Relaxed surfaces of CuTeBa2ScO3 (P4/nmm)

Miller indices refer to the conventional cell with roughly a = 4.2 Å, c = 17.4 Å. A slab's termination, or an adsorbate's site, needn't be the most stable one. Unless it was free, the lattice is the bulk crystal's, which may come from another functional.

A (001) slab (4 Ba, 2 Cu, 6 O, 2 Sc and 2 Te atoms), relaxed in r2SCAN+rVV10:
16
Lattice="4.1731 0 0 0 4.1731 0 0 0 30.1552" pbc="T T F"
O 1.043 1.043 7.71
Ba 3.13 3.13 7.93
Sc 1.043 1.043 9.637
O 3.13 1.043 9.952
O 1.043 3.13 9.952
Ba 3.13 3.13 11.694
Te 1.043 1.043 13.485
Cu 3.13 1.043 15.078
Cu 1.043 3.13 15.078
Te 3.13 3.13 16.67
Ba 1.043 1.043 18.461
O 3.13 1.043 20.203
O 1.043 3.13 20.203
Sc 3.13 3.13 20.518
Ba 1.043 1.043 22.225
O 3.13 3.13 22.445

A (102) slab (12 Ba, 6 Cu, 18 O, 6 Sc and 6 Te atoms), relaxed in r2SCAN+rVV10 with the first 22 atoms held:
48
Lattice="4.1731 0 0 0 18.6566 0 0 0 28.1838" pbc="T T F"
Ba 1.043 11.551 11.706
Sc 1.043 2.343 11.766
O 3.13 7.103 11.814
O 1.043 4.086 12.638
Sc 3.13 8.846 12.686
Ba 3.13 18.295 12.746
O 1.043 9.113 12.819
Cu 3.13 14.456 13.159
O 1.043 1.142 13.498
Ba 1.043 6.383 13.787
Te 1.043 15.862 13.862
Te 3.13 12.117 14.322
Ba 3.13 2.939 14.397
O 3.13 8.18 14.686
Cu 1.043 13.523 15.025
O 3.13 0.209 15.364
Ba 1.043 9.684 15.438
Sc 1.043 0.476 15.498
O 3.13 5.237 15.546
O 1.043 2.219 16.37
Sc 3.13 6.979 16.418
Ba 3.13 16.428 16.478
O 3.13 4.025 7.853
Sc 1.043 4.383 8.198
Ba 3.13 1.611 8.916
O 1.043 5.908 9.316
O 1.043 3.01 9.672
Te 1.043 17.788 9.857
Cu 3.13 16.392 10.038
Ba 1.043 8.289 10.166
Te 3.13 13.951 10.453
Ba 3.13 4.85 10.729
O 3.13 9.889 10.927
Cu 1.043 15.33 11.269
O 3.13 2.099 11.566
O 1.043 7.223 16.618
Cu 3.13 12.649 16.915
O 1.043 18.09 17.257
Ba 1.043 4.472 17.454
Te 1.043 14.028 17.731
Ba 3.13 1.033 18.018
Cu 1.043 11.587 18.146
Te 3.13 10.191 18.326
O 3.13 6.312 18.511
O 3.13 3.414 18.868
Ba 1.043 7.712 19.268
Sc 3.13 4.939 19.986
O 1.043 5.298 20.331

A (101) slab (24 Ba, 12 Cu, 36 O, 12 Sc and 12 Te atoms), relaxed in r2SCAN+rVV10 with the first 44 atoms held:
96
Lattice="4.1731 0 0 0 35.6423 0 0 0 29.9189" pbc="T T F"
O 1.043 9.907 12.251
O 3.13 27.728 12.251
Ba 3.13 22.486 12.513
O 1.043 4.888 12.597
Te 1.043 16.728 12.581
Ba 1.043 29.303 12.842
Ba 3.13 0.477 13.17
Te 3.13 13.051 13.431
O 3.13 24.891 13.415
Ba 1.043 7.293 13.499
O 1.043 2.051 13.761
O 3.13 19.872 13.761
Sc 1.043 20.152 13.866
Cu 1.043 14.523 13.983
Cu 3.13 32.344 13.983
Sc 3.13 26.715 14.1
O 3.13 9.174 14.205
O 1.043 26.995 14.205
Ba 3.13 3.932 14.466
Te 1.043 33.816 14.535
O 1.043 21.976 14.55
Ba 1.043 10.748 14.795
Ba 3.13 17.565 15.124
O 3.13 6.337 15.369
Te 3.13 30.14 15.384
Ba 1.043 24.382 15.453
O 3.13 1.318 15.714
O 1.043 19.139 15.714
Sc 1.043 1.598 15.819
Cu 3.13 13.79 15.936
Cu 1.043 31.611 15.936
Sc 3.13 8.161 16.053
O 1.043 8.441 16.158
O 3.13 26.262 16.158
Ba 3.13 21.02 16.42
O 1.043 3.422 16.504
Te 1.043 15.262 16.488
Ba 1.043 27.837 16.749
Ba 3.13 34.653 17.077
Te 3.13 11.586 17.338
O 3.13 23.425 17.322
Ba 1.043 5.828 17.406
O 1.043 0.585 17.668
O 3.13 18.406 17.668
O 3.13 4.347 7.858
Sc 1.043 4.73 8.168
Ba 3.13 2.039 9.137
O 1.043 6.354 9.142
Te 3.13 14.872 9.15
O 1.043 3.509 9.762
Ba 1.043 8.777 9.755
O 3.13 21.343 9.808
Sc 1.043 21.731 10.091
O 3.13 10.571 10.267
Cu 1.043 15.597 10.329
Te 1.043 35.34 10.354
Ba 1.043 12.27 10.623
Ba 3.13 5.454 10.655
Cu 3.13 33.964 10.678
O 1.043 23.385 11.034
Ba 3.13 18.995 11.057
Te 3.13 31.58 11.334
O 3.13 7.856 11.481
O 3.13 2.794 11.732
O 1.043 20.502 11.695
Ba 1.043 25.882 11.671
Cu 3.13 15.148 11.8
Sc 1.043 3.035 11.896
Cu 1.043 33.018 12.023
Sc 3.13 9.715 12.151
Sc 1.043 18.599 17.768
Cu 3.13 30.938 17.895
Sc 3.13 25.278 18.023
Cu 1.043 13.166 18.119
Ba 3.13 2.431 18.247
O 3.13 7.811 18.224
O 1.043 25.519 18.187
O 1.043 20.458 18.438
Te 1.043 32.375 18.585
O 3.13 4.928 18.885
Ba 1.043 9.318 18.862
Cu 1.043 29.992 19.241
Ba 3.13 16.043 19.296
Ba 1.043 22.86 19.264
Cu 3.13 12.716 19.59
Te 3.13 28.616 19.565
O 1.043 17.742 19.651
Sc 3.13 6.582 19.828
O 1.043 6.97 20.111
Ba 3.13 19.536 20.164
O 3.13 24.805 20.157
Te 1.043 13.441 20.769
O 3.13 21.959 20.777
Ba 1.043 26.275 20.782
Sc 3.13 23.583 21.751
O 1.043 23.966 22.061

A (001) slab (8 Ba, 4 Cu, 12 O, 4 Sc and 4 Te atoms), relaxed in r2SCAN+rVV10 with the first 18 atoms held:
32
Lattice="4.1731 0 0 0 4.1731 0 0 0 46.8408" pbc="T T F"
Cu 3.13 1.043 15.078
Cu 1.043 3.13 15.078
Te 3.13 3.13 16.649
Ba 1.043 1.043 18.326
O 3.13 1.043 20.008
O 1.043 3.13 20.008
Sc 3.13 3.13 20.307
Ba 1.043 1.043 22.017
O 3.13 3.13 22.255
O 1.043 1.043 24.586
Ba 3.13 3.13 24.824
Sc 1.043 1.043 26.534
O 3.13 1.043 26.833
O 1.043 3.13 26.833
Ba 3.13 3.13 28.514
Te 1.043 1.043 30.191
Cu 3.13 1.043 31.763
Cu 1.043 3.13 31.763
O 1.043 1.043 7.706
Ba 3.13 3.13 7.929
Sc 1.043 1.043 9.634
O 3.13 1.043 9.95
O 1.043 3.13 9.95
Ba 3.13 3.13 11.689
Te 1.043 1.043 13.478
Te 3.13 3.13 33.363
Ba 1.043 1.043 35.152
O 3.13 1.043 36.891
O 1.043 3.13 36.891
Sc 3.13 3.13 37.207
Ba 1.043 1.043 38.912
O 3.13 3.13 39.135
